Relaxed crystal structures

Ag2CdSiSe3S (Cm), relaxed in r2SCAN:
{"group": "Cm", "cell": {"a": 8.094, "b": 8.194, "c": 7.189, "beta": 123.76}, "sites": [["Ag", "4b", 0, 0.2324, 0], ["Cd", "2a", 0.5031, 0, 0.485], ["Si", "2a", 1.006, 0, 0.4837], ["Se", "2a", 0.6655, 0, 0.2459], ["Se", "4b", 0.1132, 0.2214, 0.7171], ["S", "2a", 0.117, 0, 0.2741]]}

Cu2CdSiTe3S (Cm), relaxed in r2SCAN:
{"group": "Cm", "cell": {"a": 8.431, "b": 8.477, "c": 7.027, "beta": 125.56}, "sites": [["Cu", "4b", 0, 0.2246, 0], ["Cd", "2a", 0.4727, 0, 0.4609], ["Si", "2a", 1.0058, 0, 0.4619], ["Te", "2a", 0.6338, 0, 0.1982], ["Te", "4b", 0.1284, 0.2301, 0.7449], ["S", "2a", 0.0916, 0, 0.2227]]}
